Relaxed crystal structures

Cu2HgSiSeS3 (Cm), relaxed in r2SCAN+rVV10:
{"group": "Cm", "cell": {"a": 7.816, "b": 7.79, "c": 6.456, "beta": 126.61}, "sites": [["Cu", "4b", 0, 0.2352, 0], ["Hg", "2a", 0.4915, 0, 0.4872], ["Si", "2a", 0.9785, 0, 0.4776], ["Se", "2a", 0.3425, 0, 0.7584], ["S", "2a", 0.8966, 0, 0.7414], ["S", "4b", 0.3574, 0.2827, 0.2226]]}

HgCd2SeS2 (Imm2), relaxed in r2SCAN+rVV10:
{"group": "Imm2", "cell": {"a": 12.618, "b": 4.207, "c": 5.942}, "sites": [["Hg", "2a", 0, 0, 0], ["Cd", "4c", 0.3279, 0, 0.0243], ["Se", "2b", 0, 0.5, 0.2715], ["S", "4c", 0.1692, 0, 0.7632]]}
